Relaxed structures from a DFT study of an O vacancy holding one H in amorphous In-Zn oxide (In:Zn = 1:2)

They can include metastable forms and reference structures, such as a clean host or a free molecule. Learned potentials proposed many of the starting structures, and made any amorphous part.

A periodic cell (HIn24O83Zn48, net moment 1 μB), relaxed in HSE06:
156
Lattice="12.4378 0 0 0 12.4378 0 0 0 12.4378" pbc="T T T"
O 12.346 1.863 0.136
In 0.031 12.088 0.13
O 10.325 12.185 0.181
In 11.504 8.449 0.332
O 2.102 0.087 0.424
In 2.056 2.34 0.481
O 6.503 0.962 0.767
Zn 10.818 5.386 0.921
O 7.607 10.282 0.925
O 4.507 10.601 0.943
Zn 8.405 1.484 1.113
Zn 6.251 11.575 1.283
Zn 5.848 3.274 1.625
O 10.36 9.727 1.606
O 3.743 3.106 1.651
O 1.495 5.532 1.69
H 9.996 6.67 1.778
Zn 2.889 11.422 1.803
Zn 11.592 2.154 1.887
O 3.933 7.511 1.862
In 3.613 5.318 1.982
Zn 6.554 6.614 1.986
Zn 1.99 7.986 2.159
O 0.012 8.13 2.2
Zn 10.269 11.744 2.16
O 11.095 4.065 2.296
Zn 4.823 9.187 2.291
O 12.293 11.893 2.304
In 8.499 9.22 2.423
O 7.587 2.751 2.476
O 5.664 5.066 2.546
O 9.927 1.318 2.59
O 1.108 2.513 2.595
O 6.631 8.318 2.818
O 2.122 9.947 2.857
Zn 0.109 10.024 2.868
Zn 10.907 7.216 3.043
O 6.069 12.051 3.204
In 9.329 3.515 3.278
O 3.019 0.404 3.353
Zn 1.034 0.582 3.352
In 0.672 4.628 3.381
Zn 6.635 1.449 3.619
In 3.247 2.572 3.65
O 9.024 10.97 3.597
O 2.85 4.695 3.914
O 9.427 8.043 4.072
O 4.611 9.737 4.221
Zn 4.46 11.749 4.203
O 5.312 2.726 4.33
O 11.836 6.132 4.338
O 8.195 4.925 4.421
O 2.14 7.539 4.397
Zn 6.089 4.636 4.508
Zn 7.26 11.292 4.529
Zn 9.523 0.746 4.686
Zn 5.979 8.392 4.709
O 11.906 9.661 4.717
Zn 0.286 7.862 4.93
O 9.978 2.648 5.041
In 2.739 9.418 5.001
O 7.617 0.68 5.149
Zn 3.407 6.197 5.123
O 5.371 6.594 5.122
Zn 8.552 6.687 5.089
O 0.487 0.766 5.185
In 9.871 9.849 5.198
O 0.431 3.907 5.387
O 7.359 9.601 5.453
Zn 11.8 2.249 5.659
O 2.937 2.309 5.784
Zn 12.224 11.467 5.79
O 1.692 10.906 5.916
O 10.273 11.879 5.948
Zn 2.373 0.371 6.01
Zn 4.871 1.869 6.032
O 4.359 12.329 6.022
Zn 8.477 3.754 6.081
In 11.749 5.403 6.401
O 6.487 4.348 6.615
O 12.432 7.372 6.782
In 1.963 3.779 6.882
O 3.096 5.533 6.935
Zn 6.113 6.244 6.911
O 7.941 7.111 6.874
Zn 7.442 0.691 7.079
O 9.942 4.755 7.073
O 2.819 8.77 7.172
O 9.872 9.408 7.265
In 7.686 9.254 7.432
O 8.329 2.366 7.463
O 11.831 2.288 7.597
O 5.652 1.458 7.74
Zn 1.647 6.946 7.831
O 7.951 11.471 7.939
O 12.18 11.567 7.944
O 0.632 5.103 8.027
Zn 11.337 8.311 8.047
In 1.649 10.37 7.997
In 10.036 11.623 8.138
O 2.458 12.382 8.108
Zn 8.877 5.994 8.212
In 4.55 12.126 8.174
O 5.467 10.247 8.344
In 10.041 2.963 8.463
In 6.555 3.298 8.453
O 5.42 7.084 8.496
In 0.61 0.975 8.618
O 1.889 2.71 8.725
Zn 3.936 5.766 8.714
In 4.062 8.693 8.918
O 0.349 9.098 9.126
O 10.271 6.99 9.182
O 8.239 4.471 9.267
O 10.159 1.034 9.491
O 4.762 4.209 9.516
O 2.668 7.062 9.504
O 7.645 8.886 9.461
Zn 0.516 3.968 9.577
Zn 6.888 10.821 9.599
Zn 9.501 8.589 9.95
O 2.808 10.166 9.966
O 10.126 10.46 9.986
O 6.999 2.131 10.131
Zn 3.157 3.249 10.093
O 11.107 3.781 10.126
Zn 12.042 10.718 10.066
Zn 6.437 7.545 10.152
O 4.679 12.149 10.423
Zn 8.504 0.922 10.502
O 0.693 12.424 10.457
Zn 10.679 5.686 10.575
Zn 1.535 8.883 10.752
Zn 2.67 0.004 10.872
O 4.954 8.616 10.981
O 7.629 11.757 11.009
Zn 10.921 2.122 11.287
O 1.611 3.98 11.257
In 7.954 3.954 11.285
Zn 5.199 4.987 11.338
In 5.555 1.445 11.448
O 3.471 1.867 11.367
O 6.818 6.141 11.362
Zn 4.478 10.442 11.406
O 9.493 8.381 11.89
O 0.085 10.03 11.884
O 9.106 2.306 11.953
In 1.544 5.887 12.045
O 11.893 6.418 12.007
In 9.117 10.623 11.977
O 9.378 5.282 12.059
O 6.109 3.52 12.189
O 3.726 5.678 12.287
Zn 3.935 7.649 12.285
O 1.957 7.91 12.329
Zn 8.3 6.902 12.395

A periodic cell (HIn24O83Zn48, charge -1), relaxed in r2SCAN:
156
Lattice="12.4378 0 0 0 12.4378 0 0 0 12.4378" pbc="T T T"
Zn 8.276 6.841 0.107
In 0.002 12.109 0.135
O 12.344 1.884 0.152
O 10.278 12.199 0.192
In 11.486 8.417 0.319
O 2.096 0.08 0.431
In 2.068 2.374 0.478
O 6.55 0.91 0.768
Zn 10.927 5.359 0.87
O 7.526 10.184 0.867
O 4.492 10.573 0.963
Zn 8.43 1.45 1.103
Zn 6.261 11.536 1.277
O 10.305 9.723 1.54
O 3.765 3.139 1.647
Zn 5.862 3.376 1.64
O 1.497 5.486 1.619
H 10.219 6.675 1.705
Zn 2.893 11.425 1.811
Zn 11.6 2.124 1.926
O 3.864 7.555 1.907
In 3.627 5.375 2
Zn 6.815 6.545 1.989
Zn 1.975 8.057 2.136
O 0.024 8.186 2.203
Zn 10.217 11.711 2.162
O 11.125 4.051 2.279
In 8.451 9.088 2.349
Zn 4.878 9.163 2.32
O 12.25 11.912 2.316
O 7.58 2.76 2.442
O 9.918 1.307 2.599
O 1.12 2.499 2.603
O 5.67 5.125 2.598
O 6.574 8.284 2.902
O 2.104 9.995 2.898
Zn 0.098 10.058 2.881
Zn 10.931 7.211 3.038
In 9.314 3.564 3.234
O 6.03 12.056 3.179
O 3.017 0.408 3.353
Zn 1.037 0.566 3.356
In 0.679 4.641 3.357
O 8.965 10.909 3.526
Zn 6.616 1.455 3.565
In 3.246 2.583 3.643
O 2.841 4.714 3.927
O 9.438 8.005 4.063
Zn 4.439 11.74 4.204
O 5.315 2.729 4.334
O 11.859 6.151 4.335
O 4.617 9.745 4.259
O 8.169 4.944 4.413
O 2.119 7.541 4.419
Zn 6.056 4.664 4.53
Zn 7.238 11.276 4.47
Zn 9.517 0.777 4.656
O 11.87 9.681 4.717
Zn 5.974 8.378 4.76
Zn 0.27 7.9 4.938
O 9.973 2.681 5.006
In 2.739 9.417 5.026
O 7.605 0.672 5.097
Zn 3.382 6.21 5.148
Zn 8.528 6.695 5.103
O 0.475 0.762 5.187
O 5.33 6.601 5.182
In 9.806 9.844 5.176
O 0.422 3.907 5.372
O 7.374 9.617 5.454
Zn 11.782 2.255 5.627
O 2.934 2.296 5.786
Zn 12.192 11.462 5.783
O 1.669 10.906 5.938
O 10.236 11.891 5.912
Zn 2.353 0.372 6.029
Zn 4.877 1.857 6.019
Zn 8.468 3.75 6.047
O 4.339 12.317 6.025
In 11.742 5.423 6.391
O 6.483 4.354 6.61
O 12.432 7.403 6.792
In 1.947 3.775 6.877
O 7.911 7.122 6.887
Zn 7.433 0.676 7.026
O 9.919 4.771 7.03
O 3.09 5.534 6.96
Zn 6.085 6.237 6.953
O 2.798 8.743 7.227
O 9.85 9.429 7.268
O 8.329 2.342 7.406
In 7.631 9.277 7.454
O 11.822 2.31 7.563
O 5.65 1.448 7.728
Zn 1.629 6.946 7.869
O 12.157 11.569 7.932
O 0.617 5.114 8.034
Zn 11.32 8.346 8.045
In 1.633 10.373 8.021
O 7.907 11.488 7.951
In 10.005 11.629 8.127
O 2.45 12.386 8.131
Zn 8.861 5.99 8.196
In 4.554 12.109 8.175
O 5.471 10.209 8.342
In 6.573 3.277 8.443
In 10.027 2.981 8.455
O 5.405 7.064 8.541
In 0.572 0.988 8.626
O 1.883 2.706 8.728
Zn 3.923 5.731 8.744
In 4.048 8.665 8.974
O 10.274 6.984 9.136
O 8.322 4.414 9.227
O 0.339 9.099 9.16
O 10.179 1.039 9.475
O 4.782 4.174 9.507
O 7.637 8.907 9.492
Zn 0.542 3.987 9.593
O 2.636 6.988 9.572
Zn 6.851 10.838 9.636
Zn 9.495 8.563 9.942
O 2.814 10.18 10.008
O 10.107 10.452 9.983
O 7.034 2.124 10.129
Zn 3.187 3.209 10.075
O 11.136 3.794 10.121
Zn 12.007 10.733 10.074
Zn 6.487 7.523 10.175
O 4.721 12.124 10.423
Zn 8.547 0.917 10.521
Zn 10.689 5.713 10.549
O 0.685 12.414 10.462
Zn 1.503 8.96 10.822
Zn 2.674 12.41 10.882
O 4.993 8.611 11.001
O 7.644 11.767 11.019
O 1.669 3.974 11.244
O 6.905 6.032 11.232
Zn 10.937 2.204 11.313
In 7.97 3.988 11.282
Zn 5.226 4.998 11.322
O 3.48 1.829 11.359
Zn 4.51 10.44 11.436
In 5.587 1.44 11.463
O 11.965 6.424 11.934
O 9.496 8.314 11.859
O 0.063 10.045 11.898
O 9.12 2.321 11.957
O 9.45 5.28 12.05
In 1.63 5.936 11.953
In 9.107 10.573 11.989
O 6.102 3.504 12.193
O 3.791 5.732 12.289
Zn 3.987 7.707 12.352
O 1.999 7.969 12.355

A periodic cell (HIn24O83Zn48, charge -1), relaxed in HSE06:
156
Lattice="12.4378 0 0 0 12.4378 0 0 0 12.4378" pbc="T T T"
O 12.333 1.875 0.145
Zn 8.272 6.859 0.102
In 0.021 12.098 0.142
O 10.315 12.142 0.176
In 11.501 8.429 0.334
O 2.089 0.113 0.448
In 2.042 2.403 0.507
O 6.526 0.915 0.749
Zn 10.885 5.365 0.895
O 7.63 10.28 0.914
O 4.497 10.582 0.946
Zn 8.387 1.483 1.103
Zn 6.255 11.542 1.279
O 1.495 5.391 1.62
O 3.756 3.143 1.667
Zn 5.86 3.405 1.653
H 10.177 6.682 1.725
O 10.397 9.665 1.675
Zn 2.904 11.441 1.81
Zn 11.576 2.118 1.907
O 3.865 7.551 1.882
In 3.618 5.372 2.001
Zn 6.79 6.59 1.995
Zn 2.005 8.1 2.142
Zn 10.215 11.695 2.143
O 0.065 8.128 2.19
O 11.093 4.039 2.291
Zn 4.861 9.172 2.314
O 12.253 11.918 2.308
In 8.478 9.093 2.351
O 7.567 2.761 2.466
O 9.889 1.294 2.575
O 1.106 2.497 2.604
O 5.655 5.148 2.602
O 6.579 8.344 2.896
Zn 0.053 10.032 2.852
O 2.084 10.015 2.886
Zn 10.947 7.226 3.045
O 6.037 12.05 3.189
In 9.311 3.528 3.256
O 3.022 0.422 3.362
Zn 1.039 0.566 3.353
In 0.672 4.614 3.368
Zn 6.61 1.447 3.592
O 8.983 10.911 3.554
In 3.25 2.591 3.651
O 2.834 4.716 3.924
O 9.443 8.001 4.076
Zn 4.447 11.754 4.219
O 5.311 2.731 4.343
O 11.867 6.127 4.334
O 4.587 9.757 4.252
O 8.182 4.913 4.426
O 2.142 7.559 4.423
Zn 6.067 4.663 4.526
Zn 7.249 11.261 4.476
Zn 9.507 0.741 4.652
Zn 5.956 8.399 4.749
O 11.895 9.66 4.713
Zn 0.29 7.871 4.934
O 9.973 2.64 5.009
In 2.722 9.437 5.019
O 7.602 0.658 5.112
Zn 3.396 6.212 5.142
Zn 8.554 6.67 5.096
O 0.48 0.761 5.186
O 5.349 6.603 5.175
In 9.848 9.838 5.157
O 0.426 3.894 5.383
O 7.358 9.603 5.472
Zn 11.785 2.244 5.652
O 2.931 2.314 5.785
Zn 12.206 11.461 5.785
O 1.67 10.909 5.943
O 10.257 11.875 5.918
Zn 2.355 0.377 6.019
Zn 4.863 1.862 6.032
O 4.334 12.331 6.038
Zn 8.476 3.732 6.066
In 11.755 5.404 6.389
O 6.49 4.348 6.632
O 12.435 7.373 6.784
In 1.954 3.777 6.881
O 3.088 5.528 6.948
Zn 6.115 6.241 6.937
O 7.949 7.094 6.886
Zn 7.429 0.666 7.038
O 9.946 4.746 7.036
O 2.804 8.769 7.2
O 9.887 9.409 7.234
O 8.327 2.333 7.43
In 7.724 9.239 7.429
O 11.816 2.284 7.591
O 5.652 1.446 7.736
Zn 1.648 6.944 7.839
O 7.946 11.461 7.92
O 12.165 11.574 7.948
O 0.626 5.101 8.022
Zn 11.337 8.322 8.04
In 1.643 10.376 8.017
In 10.026 11.629 8.121
O 2.44 12.39 8.119
Zn 8.892 5.964 8.204
In 4.529 12.137 8.197
In 6.568 3.275 8.45
O 5.434 10.262 8.368
In 10.025 2.962 8.463
O 5.408 7.088 8.506
In 0.591 0.98 8.627
O 1.886 2.706 8.725
Zn 3.939 5.754 8.723
In 4.054 8.684 8.938
O 0.341 9.106 9.137
O 8.321 4.394 9.233
O 10.28 6.981 9.156
O 10.145 1.031 9.482
O 4.769 4.193 9.511
O 2.661 7.034 9.522
O 7.652 8.889 9.452
Zn 0.526 3.976 9.578
Zn 6.882 10.817 9.575
Zn 9.5 8.554 9.962
O 2.81 10.157 9.977
O 10.117 10.445 9.953
O 6.982 2.136 10.14
Zn 3.163 3.25 10.092
O 11.125 3.779 10.117
Zn 12.021 10.726 10.077
Zn 6.462 7.536 10.153
O 4.646 12.177 10.448
Zn 8.493 0.934 10.503
O 0.689 12.429 10.466
Zn 10.695 5.697 10.568
Zn 1.515 8.911 10.774
Zn 2.66 0.049 10.914
O 4.983 8.619 10.988
O 7.628 11.752 10.978
O 1.631 3.993 11.243
O 6.906 6.048 11.207
Zn 10.917 2.166 11.299
In 7.966 3.998 11.28
Zn 5.233 5.009 11.329
O 3.463 1.898 11.403
Zn 4.471 10.449 11.399
In 5.547 1.476 11.483
O 9.097 2.315 11.946
O 9.512 8.383 11.885
O 0.076 10.036 11.893
In 9.102 10.603 11.932
O 9.431 5.285 12.048
In 1.591 5.912 12.013
O 11.943 6.427 11.963
O 6.12 3.526 12.209
O 3.77 5.709 12.291
Zn 3.963 7.68 12.312
O 1.983 7.935 12.325

A periodic cell (HIn24O83Zn48, charge +1), relaxed in r2SCAN:
156
Lattice="12.4378 0 0 0 12.4378 0 0 0 12.4378" pbc="T T T"
O 12.383 1.99 0.242
In 0.008 12.186 0.192
In 11.678 8.35 0.261
O 10.299 12.059 0.341
In 1.998 2.803 0.512
Zn 8.781 6.791 0.48
O 2.07 12.414 0.456
O 6.555 0.903 0.801
Zn 11.976 5.398 0.927
O 7.685 10.237 0.901
O 4.509 10.528 0.966
Zn 8.406 1.509 1.127
O 1.465 4.849 1.306
Zn 6.279 11.505 1.288
O 3.843 3.18 1.678
Zn 5.887 3.397 1.693
Zn 2.86 11.344 1.818
In 3.635 5.367 1.929
O 0.025 7.17 1.894
O 3.758 7.525 1.924
O 10.768 9.236 2.01
Zn 11.684 2.187 2.064
Zn 1.852 8.012 2.127
Zn 7.037 6.488 2.215
O 11.204 4.181 2.28
Zn 4.892 9.091 2.28
In 8.57 9.083 2.337
Zn 10.175 11.896 2.28
O 12.188 12.023 2.387
O 7.606 2.808 2.461
O 9.933 1.448 2.605
O 5.706 5.183 2.593
O 1.153 2.476 2.739
O 6.622 8.299 2.838
O 1.861 9.884 2.796
Zn 12.357 10.141 2.91
In 9.371 3.658 3.197
Zn 11.023 7.483 3.164
O 6.079 12.037 3.185
O 3.03 0.316 3.352
Zn 1.074 0.553 3.417
In 0.69 4.67 3.424
O 9.03 10.876 3.478
Zn 6.642 1.457 3.556
In 3.251 2.555 3.614
O 2.822 4.788 3.842
O 9.383 7.972 4.099
O 4.554 9.714 4.179
Zn 4.488 11.721 4.21
O 5.323 2.722 4.317
O 8.158 4.982 4.383
O 11.807 6.172 4.408
O 2.061 7.517 4.393
Zn 6.041 4.654 4.54
Zn 7.309 11.293 4.464
Zn 5.995 8.42 4.712
O 11.854 9.601 4.744
Zn 9.535 0.894 4.772
O 10.006 2.776 5.011
In 2.689 9.396 4.962
O 7.63 0.686 5.101
Zn 3.409 6.239 5.093
Zn 0.28 7.863 5.087
O 5.342 6.653 5.165
Zn 8.528 6.679 5.182
In 9.791 9.824 5.199
O 0.485 0.748 5.254
O 0.425 3.919 5.394
O 7.386 9.63 5.447
Zn 11.813 2.265 5.64
O 2.951 2.288 5.731
Zn 12.184 11.45 5.801
O 1.652 10.858 5.908
O 10.23 11.878 5.877
Zn 2.367 0.343 6.025
Zn 4.88 1.83 6.001
Zn 8.448 3.789 6.037
O 4.346 12.291 6.03
In 11.699 5.399 6.433
O 6.46 4.384 6.592
In 1.982 3.767 6.83
O 3.107 5.539 6.897
Zn 6.075 6.269 6.938
O 7.893 7.142 6.936
O 12.375 7.39 6.897
Zn 7.393 0.674 7.036
O 9.875 4.765 7.1
O 2.75 8.664 7.236
O 9.837 9.434 7.288
O 8.274 2.373 7.387
In 7.633 9.275 7.47
O 11.815 2.326 7.582
O 5.623 1.444 7.734
Zn 1.634 6.915 7.834
O 7.861 11.461 7.92
O 12.134 11.529 7.928
O 0.653 5.091 7.995
In 1.602 10.328 8.004
Zn 11.29 8.361 8.143
In 9.969 11.595 8.09
O 2.409 12.338 8.079
In 4.503 12.115 8.201
Zn 8.829 6 8.254
In 9.991 2.909 8.436
In 6.546 3.279 8.435
O 5.438 10.209 8.374
In 0.554 0.943 8.591
O 1.89 2.632 8.628
Zn 3.958 5.68 8.646
O 5.399 7.053 8.573
In 4.026 8.648 8.963
O 10.226 6.992 9.201
O 0.318 9.131 9.231
O 10.05 0.935 9.311
O 8.166 4.497 9.293
Zn 0.474 3.893 9.464
O 4.74 4.117 9.46
O 7.654 8.927 9.543
O 2.643 6.864 9.571
Zn 6.825 10.861 9.608
O 2.844 10.152 9.948
Zn 3.144 3.095 9.989
O 10.085 10.431 9.997
O 11.077 3.77 10.08
Zn 9.48 8.523 10.075
Zn 11.979 10.797 10.091
O 6.989 2.158 10.161
Zn 6.434 7.623 10.187
Zn 8.513 0.955 10.444
O 0.652 0.033 10.483
O 4.594 12.217 10.457
Zn 10.671 5.681 10.579
Zn 1.504 9.176 10.906
Zn 2.626 0.15 11.022
O 1.663 4.031 11.034
O 4.954 8.645 11.032
O 7.551 11.829 11
In 8.002 3.972 11.324
Zn 5.084 4.809 11.26
O 6.725 6.108 11.332
In 1.81 6.067 11.428
Zn 4.43 10.496 11.405
In 5.563 1.456 11.518
O 3.45 1.968 11.501
Zn 10.97 2.535 11.558
O 12.113 6.407 11.691
O 9.133 2.261 11.934
O 0.044 10.107 11.948
In 9.065 10.675 11.874
O 9.631 8.38 12.026
O 9.499 5.247 12.091
O 6.143 3.549 12.236
O 3.812 5.783 12.243
H 6.582 6.391 12.251
O 1.957 7.994 12.331
Zn 3.954 7.781 12.402

A periodic cell (HIn24O83Zn48, charge +1), relaxed in HSE06:
156
Lattice="12.4378 0 0 0 12.4378 0 0 0 12.4378" pbc="T T T"
O 12.398 1.988 0.229
In 0.018 12.169 0.192
In 11.646 8.353 0.259
O 10.33 12.045 0.317
O 2.061 12.342 0.439
In 1.984 2.858 0.518
Zn 8.771 6.786 0.459
O 6.536 0.913 0.778
Zn 11.988 5.417 0.949
O 7.737 10.285 0.931
O 4.529 10.53 0.962
Zn 8.375 1.546 1.115
O 1.454 4.857 1.337
Zn 6.286 11.518 1.289
O 3.829 3.2 1.687
Zn 5.889 3.424 1.697
Zn 2.881 11.337 1.817
In 3.632 5.378 1.942
O 0.016 7.197 1.882
O 3.764 7.526 1.908
Zn 11.679 2.205 2.034
O 10.753 9.231 2.008
Zn 1.856 8.028 2.067
Zn 7.019 6.512 2.227
O 11.194 4.185 2.298
Zn 4.888 9.094 2.284
Zn 10.178 11.915 2.259
In 8.574 9.104 2.353
O 12.192 12.018 2.381
O 7.602 2.812 2.479
O 9.927 1.46 2.573
O 5.696 5.195 2.602
O 1.153 2.482 2.736
O 6.629 8.328 2.843
O 1.859 9.876 2.789
Zn 12.352 10.138 2.902
In 9.378 3.625 3.217
Zn 11.021 7.479 3.167
O 6.097 12.04 3.195
O 3.037 0.323 3.346
Zn 1.08 0.559 3.399
In 0.692 4.653 3.439
O 9.058 10.887 3.496
Zn 6.644 1.46 3.581
In 3.252 2.564 3.613
O 2.816 4.793 3.841
O 9.385 7.981 4.103
O 4.538 9.73 4.179
Zn 4.502 11.738 4.217
O 5.313 2.722 4.318
O 8.182 4.954 4.401
O 11.819 6.161 4.408
O 2.078 7.525 4.42
Zn 6.05 4.65 4.546
Zn 7.33 11.293 4.47
Zn 5.98 8.439 4.713
O 11.87 9.58 4.733
Zn 9.527 0.873 4.803
In 2.669 9.411 4.92
O 10.018 2.741 5.016
O 7.628 0.683 5.124
Zn 3.415 6.239 5.107
Zn 0.294 7.841 5.098
O 0.498 0.734 5.24
O 5.353 6.658 5.167
Zn 8.545 6.667 5.169
In 9.825 9.823 5.188
O 0.43 3.915 5.404
O 7.387 9.624 5.454
Zn 11.838 2.254 5.647
O 2.941 2.303 5.723
Zn 12.199 11.447 5.812
O 1.661 10.841 5.914
O 10.246 11.861 5.89
Zn 2.372 0.338 6.013
Zn 4.862 1.841 6.011
O 4.344 12.308 6.036
Zn 8.455 3.782 6.06
In 11.709 5.386 6.435
O 6.459 4.376 6.606
In 1.984 3.763 6.84
O 3.106 5.522 6.904
Zn 6.093 6.271 6.933
O 7.918 7.121 6.928
O 12.371 7.36 6.9
Zn 7.39 0.673 7.06
O 9.904 4.734 7.118
O 2.742 8.663 7.256
O 9.868 9.422 7.265
O 8.275 2.375 7.417
In 7.704 9.25 7.444
O 11.829 2.285 7.59
O 5.622 1.447 7.74
Zn 1.644 6.912 7.832
O 7.886 11.436 7.896
O 12.142 11.525 7.933
O 0.657 5.074 7.989
In 1.61 10.321 8.004
Zn 11.305 8.34 8.149
In 9.982 11.583 8.092
O 2.408 12.329 8.07
In 4.491 12.134 8.212
Zn 8.849 5.976 8.257
In 10.015 2.868 8.423
In 6.537 3.282 8.447
O 5.402 10.251 8.396
In 0.578 0.925 8.591
O 1.892 2.627 8.635
Zn 3.956 5.691 8.65
O 5.379 7.07 8.551
In 4.024 8.67 8.954
O 10.227 6.987 9.21
O 0.323 9.138 9.221
O 10.021 0.917 9.305
O 8.106 4.521 9.304
Zn 0.467 3.883 9.459
O 4.726 4.125 9.476
O 7.653 8.903 9.495
O 2.637 6.864 9.579
Zn 6.854 10.837 9.571
O 2.837 10.153 9.947
Zn 3.127 3.114 10.008
O 10.083 10.419 9.986
O 11.066 3.745 10.065
Zn 9.467 8.516 10.076
Zn 11.976 10.79 10.088
O 6.954 2.155 10.168
Zn 6.409 7.629 10.16
Zn 8.475 0.948 10.437
O 0.636 0.039 10.482
O 4.565 12.254 10.469
Zn 10.677 5.665 10.586
Zn 1.498 9.179 10.904
Zn 2.613 0.17 11.033
O 1.639 4.054 11.043
O 4.945 8.655 11.018
O 7.561 11.792 10.982
In 8 3.964 11.313
Zn 5.095 4.827 11.272
O 6.703 6.147 11.345
In 1.802 6.081 11.412
Zn 4.424 10.51 11.392
In 5.529 1.482 11.527
O 3.421 1.995 11.533
Zn 10.964 2.486 11.534
O 12.109 6.414 11.698
O 9.121 2.258 11.915
O 0.03 10.087 11.943
In 9.079 10.681 11.868
O 9.619 8.391 12.021
O 9.478 5.238 12.071
O 6.157 3.565 12.241
O 3.788 5.767 12.252
H 6.554 6.449 12.25
O 1.963 7.988 12.32
Zn 3.954 7.763 12.378

A periodic cell (HIn24O83Zn48, charge +1), relaxed in r2SCAN:
156
Lattice="12.4378 0 0 0 12.4378 0 0 0 12.4378" pbc="T T T"
In 12.33 12.226 0.147
O 2.018 0.15 0.326
O 12.381 1.993 0.255
In 2.142 2.339 0.332
In 11.487 8.466 0.314
O 10.121 12.362 0.378
O 6.47 0.997 0.774
Zn 10.907 5.452 0.9
O 4.415 10.702 0.928
Zn 8.53 1.331 1.025
O 7.497 10.239 1.023
Zn 6.2 11.585 1.31
Zn 5.873 3.026 1.509
O 10.316 9.818 1.484
O 3.734 3.057 1.559
O 1.564 5.63 1.617
H 10.172 6.767 1.708
O 7.623 7.391 1.725
Zn 2.825 11.626 1.756
In 3.722 5.288 1.922
O 3.9 7.499 1.933
Zn 11.717 2.167 2.086
Zn 1.87 7.671 2.099
O 0.014 8.233 2.201
O 11.155 4.115 2.269
Zn 4.143 9.342 2.343
Zn 10.295 11.742 2.313
O 12.33 11.913 2.328
O 7.7 2.637 2.381
In 8.553 9.116 2.391
O 5.656 4.773 2.62
O 1.147 2.551 2.719
Zn 7.098 5.951 2.677
O 10.104 1.334 2.808
Zn 0.261 10.065 2.866
O 2.264 10.055 2.887
Zn 10.926 7.236 3.06
In 9.367 3.521 3.221
O 6.032 12.082 3.211
O 2.999 0.426 3.349
In 0.726 4.68 3.337
Zn 1.019 0.599 3.457
Zn 6.694 1.457 3.593
In 3.233 2.574 3.613
O 9.015 10.882 3.58
O 2.902 4.718 3.876
O 9.449 8.006 4.133
O 8.119 5.06 4.163
O 4.639 9.717 4.228
Zn 4.434 11.776 4.196
O 11.952 6.218 4.298
O 5.286 2.599 4.355
O 2.142 7.599 4.416
Zn 7.283 11.306 4.459
Zn 5.926 4.475 4.609
O 11.904 9.739 4.693
Zn 9.577 0.855 4.759
Zn 5.905 8.424 4.872
Zn 0.288 7.965 4.952
O 7.658 0.682 5.124
O 9.945 2.819 5.09
Zn 3.377 6.229 5.089
O 5.354 6.632 5.051
In 2.753 9.453 5.103
In 9.836 9.827 5.234
O 0.436 0.809 5.278
Zn 8.745 6.625 5.305
O 0.419 3.964 5.362
O 7.322 9.606 5.379
Zn 11.769 2.338 5.651
O 2.913 2.303 5.78
Zn 12.179 11.477 5.798
O 10.218 11.893 5.949
Zn 4.821 1.796 6.044
Zn 8.478 3.846 6.04
O 1.677 10.949 5.971
O 4.281 12.274 6.031
Zn 2.319 0.414 6.128
In 11.743 5.492 6.352
O 6.507 4.405 6.543
O 9.713 5.341 6.578
In 1.947 3.816 6.838
O 12.408 7.481 6.804
O 3.117 5.554 6.91
Zn 6.034 6.29 6.902
O 7.77 7.248 6.934
Zn 7.434 0.714 7.045
O 2.721 8.748 7.294
O 9.789 9.45 7.323
O 8.313 2.42 7.37
In 7.452 9.355 7.465
O 11.727 2.487 7.588
O 5.638 1.446 7.732
Zn 1.59 6.987 7.893
O 12.141 11.583 7.92
O 0.603 5.167 7.998
O 7.804 11.505 7.981
Zn 11.314 8.389 8.094
In 1.59 10.419 8.057
In 9.938 11.584 8.115
In 4.585 12.029 8.135
Zn 8.818 6.13 8.194
O 5.401 10.075 8.165
O 2.454 12.395 8.257
In 6.564 3.293 8.4
O 5.349 7.025 8.547
In 0.404 1.038 8.615
In 9.938 2.911 8.579
O 1.813 2.701 8.661
Zn 3.881 5.706 8.73
In 4.009 8.649 9.001
O 8.397 4.473 9.156
O 10.23 7.064 9.168
O 0.336 9.153 9.237
O 10.17 0.948 9.319
O 4.782 4.139 9.446
Zn 0.548 4.014 9.541
O 7.556 9.012 9.547
O 2.587 6.917 9.613
Zn 6.859 10.941 9.742
Zn 3.213 3.077 9.944
Zn 9.424 8.67 9.93
O 10.053 10.528 10.044
O 7.185 2.16 10.064
O 11.141 3.893 10.128
O 2.808 10.322 10.127
Zn 11.943 10.788 10.093
Zn 6.446 7.557 10.153
O 5.108 11.963 10.261
O 0.515 0.065 10.465
Zn 8.726 0.929 10.577
Zn 10.673 5.818 10.571
Zn 2.522 12.35 10.724
Zn 1.484 9.111 10.945
O 4.941 8.624 10.989
O 3.55 1.636 11.155
O 1.731 3.947 11.19
In 7.961 4.025 11.238
O 6.886 6.068 11.237
O 7.719 11.881 11.151
In 5.709 1.342 11.308
Zn 5.21 4.969 11.267
Zn 4.473 10.478 11.435
Zn 11.014 2.692 11.627
In 1.685 5.971 11.817
O 9.172 2.41 11.947
O 11.986 6.452 11.947
O 9.496 8.379 11.854
O 0.021 10.15 11.945
O 6.098 3.481 12.096
O 9.417 5.325 12.077
In 9.09 10.615 12.112
O 3.815 5.737 12.255
Zn 8.253 6.94 12.389
Zn 4.034 7.708 12.394
O 2.021 7.986 12.362
